Relaxed structures from a DFT study of these cases:
- RuO4 adsorbed on a full inhibitor layer of HCOOH (bound by HCOOH + NH2* → CHO2* + NH3; 4.3 per nm²) on amorphous Si3N4 with 4.3 NH2 and 4.3 NH per nm²
- the reaction [CO2]H* + RuO4 → [CO2]ORuO2(OH)* at a full inhibitor layer of HCOOH (bound by HCOOH + NH2* → CHO2* + NH3; 4.3 per nm²) on amorphous Si3N4 with 4.3 NH2 and 4.3 NH per nm²
- the reaction RuO4 → RuO4* (in which the surface's Si-N bond parts) at a full inhibitor layer of HCOOH (bound by HCOOH + NH2* → CHO2* + NH3; 4.3 per nm²) on amorphous Si3N4 with 4.3 NH2 and 4.3 NH per nm²
- RuO4 adsorbed on a full inhibitor layer of HCOOH (bound by HCOOH + NH2* → CHO2* + NH3; 4.3 per nm²), less one molecule per cell, on amorphous Si3N4 with 4.3 NH2 and 4.3 NH per nm²
- the reaction [CO2]H* + RuO4 → [CO2]ORuO2(OH)* at a full inhibitor layer of HCOOH (bound by HCOOH + NH2* → CHO2* + NH3; 4.3 per nm²), less one molecule per cell, on amorphous Si3N4 with 4.3 NH2 and 4.3 NH per nm²
- the reaction RuO4 → RuO4* (in which the surface's Si-N bond parts) at a full inhibitor layer of HCOOH (bound by HCOOH + NH2* → CHO2* + NH3; 4.3 per nm²), less one molecule per cell, on amorphous Si3N4 with 4.3 NH2 and 4.3 NH per nm²

They can include metastable forms and reference structures, such as a clean host or a free molecule. Learned potentials proposed many of the starting structures, and made any amorphous part.

A slab (C4H24N42O12RuSi31), relaxed in r2SCAN+rVV10 with the first 39 atoms held:
114
Lattice="10.7284 0 0 0.5929 10.8538 0 0 0 25" pbc="T T F"
H 2.188 4.547 6
H 5.754 2.33 6.18
H 10.494 4.261 6.169
H 3.997 7.335 6.398
H 6.981 8.052 6.418
H 3.483 2.948 6.589
H 6.258 10.457 6.727
H 5.228 4.859 6.786
Si 1.007 4.577 6.898
H 1.956 8.568 7.009
H 10.335 1.802 7.179
N 3.734 6.919 7.282
Si 5.192 1.868 7.478
N 3.711 2.662 7.536
N 8.811 6.255 7.483
H 2.967 10.382 7.474
N 5.474 0.144 7.553
H 8.732 0.884 7.606
H 11.187 8.916 7.608
N 0.959 6.191 7.706
Si 7.428 7.49 7.714
N 8.138 0.096 7.828
Si 4.791 5.75 7.882
Si 2.231 7.385 7.867
N 10.335 8.554 8.019
N 1.193 3.546 8.275
Si 10.277 6.88 8.401
N 3.258 10.443 8.433
Si 10.619 2.415 8.501
N 6.178 6.616 8.522
Si 6.697 0.455 8.707
N 6.376 2.136 8.839
Si 2.889 3.427 8.774
Si 9.291 9.658 8.783
Si 8.696 4.95 8.914
N 7.897 8.588 8.904
N 9.094 3.269 8.985
N 3.942 4.813 9.137
N 2.371 7.853 9.543
Si 2.263 0.799 9.61
N 0.543 1.148 9.569
Si 3.482 9.263 9.639
Si 7.494 3.03 9.842
N 9.801 5.958 9.794
N 7.273 4.742 9.89
N 3.084 2.263 9.99
N 4.982 8.646 10.032
Si 6.642 8.918 10.04
Si 6.422 6.201 10.218
N 7.109 10.53 10.336
N 9.65 10.533 10.305
Si 3.935 5.094 10.828
N 3.411 10.568 10.804
Si 10.528 0.262 10.897
Si 1.959 7.081 11.104
N 7.042 7.585 11.093
N 5.007 6.294 11.24
N 2.308 5.347 11.303
N 7.802 2.471 11.465
Si 10.025 5.762 11.463
Si 8.43 10.339 11.502
Si 3.692 2.443 11.601
N 4.658 3.794 11.598
Si 4.7 7.946 11.642
N 0.964 9.682 11.613
N 11.11 7.055 11.759
N 10.517 4.12 11.85
N 3.024 8.013 12.12
N 4.755 1.249 12.195
Si 4.382 10.709 12.241
N 10.494 1.361 12.281
Si 9.427 2.745 12.259
Si 1.454 4.217 12.308
N 8.968 8.856 12.326
Si 10.638 8.578 12.434
N 2.229 2.698 12.543
H 5.067 4.018 12.502
N 8.716 6.035 12.533
Si 7.93 7.53 12.525
Si 6.466 1.742 12.58
N 5.288 9.289 12.601
N 7.415 0.368 12.89
Si 2.137 9.366 12.854
Si 1.305 1.387 13.194
H 8.605 5.382 13.298
N 2.946 10.834 13.312
H 5.345 9.127 13.6
H 7.93 10.654 13.733
O 9.006 3.191 13.809
N 6.142 2.735 13.896
O 1.385 4.879 13.918
O 7.061 7.52 13.945
N 0.857 8.818 13.874
H 6.679 3.492 14.283
H 5.269 2.622 14.392
O 4.363 7.463 14.394
O 3.534 5.057 14.534
O 0.763 1.762 14.734
C 2.327 5.195 14.744
H 0.915 8.213 14.677
H 8.893 1.476 14.942
C 8.893 2.57 15.007
C 7.116 8.234 15.104
O 6.353 5.145 15.18
O 7.785 9.23 15.24
Ru 4.976 6.382 15.539
H 7.184 5.484 15.55
O 2.732 2.336 15.677
H 1.959 5.616 15.687
C 1.555 2.121 15.759
O 8.791 3.206 16.015
O 6.35 7.735 16.049
H 0.965 2.21 16.682
O 4.396 6.032 17.066

A slab (C4H24N42O12RuSi31), relaxed in r2SCAN+rVV10 with the first 39 atoms held:
114
Lattice="10.7284 0 0 0.5929 10.8538 0 0 0 25" pbc="T T F"
H 2.188 4.547 6
H 5.754 2.33 6.18
H 10.494 4.261 6.169
H 3.997 7.335 6.398
H 6.981 8.052 6.418
H 3.483 2.948 6.589
H 6.258 10.457 6.727
H 5.228 4.859 6.786
Si 1.007 4.577 6.898
H 1.956 8.568 7.009
H 10.335 1.802 7.179
N 3.734 6.919 7.282
Si 5.192 1.868 7.478
N 3.711 2.662 7.536
N 8.811 6.255 7.483
H 2.967 10.382 7.474
N 5.474 0.144 7.553
H 8.732 0.884 7.606
H 11.187 8.916 7.608
N 0.959 6.191 7.706
Si 7.428 7.49 7.714
N 8.138 0.096 7.828
Si 4.791 5.75 7.882
Si 2.231 7.385 7.867
N 10.335 8.554 8.019
N 1.193 3.546 8.275
Si 10.277 6.88 8.401
N 3.258 10.443 8.433
Si 10.619 2.415 8.501
N 6.178 6.616 8.522
Si 6.697 0.455 8.707
N 6.376 2.136 8.839
Si 2.889 3.427 8.774
Si 9.291 9.658 8.783
Si 8.696 4.95 8.914
N 7.897 8.588 8.904
N 9.094 3.269 8.985
N 3.942 4.813 9.137
N 2.371 7.853 9.543
Si 2.261 0.798 9.61
N 0.541 1.147 9.57
Si 3.482 9.263 9.638
Si 7.495 3.03 9.842
N 9.801 5.958 9.795
N 7.273 4.741 9.89
N 3.084 2.262 9.989
N 4.981 8.645 10.028
Si 6.642 8.917 10.04
Si 6.422 6.201 10.218
N 7.109 10.529 10.337
N 9.65 10.529 10.307
Si 3.935 5.096 10.827
N 3.409 10.567 10.804
Si 10.528 0.26 10.899
Si 1.958 7.083 11.105
N 7.044 7.584 11.09
N 5.008 6.295 11.242
N 2.308 5.349 11.298
N 7.803 2.471 11.464
Si 10.024 5.764 11.465
Si 8.429 10.335 11.504
Si 3.693 2.443 11.599
N 4.658 3.795 11.595
Si 4.697 7.949 11.639
N 0.963 9.681 11.618
N 11.109 7.056 11.762
N 10.518 4.122 11.856
N 3.024 8.011 12.124
N 4.755 1.249 12.193
Si 4.382 10.708 12.24
N 10.495 1.362 12.282
Si 9.428 2.745 12.259
Si 1.457 4.219 12.304
N 8.964 8.853 12.333
Si 10.635 8.578 12.441
N 2.229 2.699 12.54
H 5.07 4.016 12.498
N 8.714 6.035 12.537
Si 7.922 7.527 12.528
Si 6.466 1.741 12.577
N 5.29 9.29 12.595
N 7.416 0.368 12.891
Si 2.137 9.365 12.859
Si 1.307 1.388 13.194
H 8.607 5.382 13.303
N 2.946 10.836 13.312
H 5.34 9.123 13.594
H 7.933 10.656 13.734
O 9.004 3.193 13.809
N 6.144 2.739 13.889
O 1.413 4.888 13.914
O 7.029 7.511 13.938
N 0.856 8.818 13.879
H 6.684 3.496 14.27
H 5.274 2.628 14.39
O 3.569 5.107 14.497
O 4.316 7.584 14.498
O 0.766 1.768 14.734
C 2.359 5.226 14.723
H 0.914 8.219 14.687
H 8.9 1.486 14.953
C 8.885 2.58 15.008
C 7.14 8.202 15.115
O 6.33 5.124 15.214
O 7.832 9.184 15.24
Ru 4.982 6.398 15.529
H 7.165 5.413 15.616
O 2.726 2.396 15.666
H 2.002 5.647 15.669
C 1.554 2.153 15.753
O 8.765 3.222 16.011
O 6.41 7.686 16.074
H 0.966 2.232 16.678
O 4.282 6.166 17.045
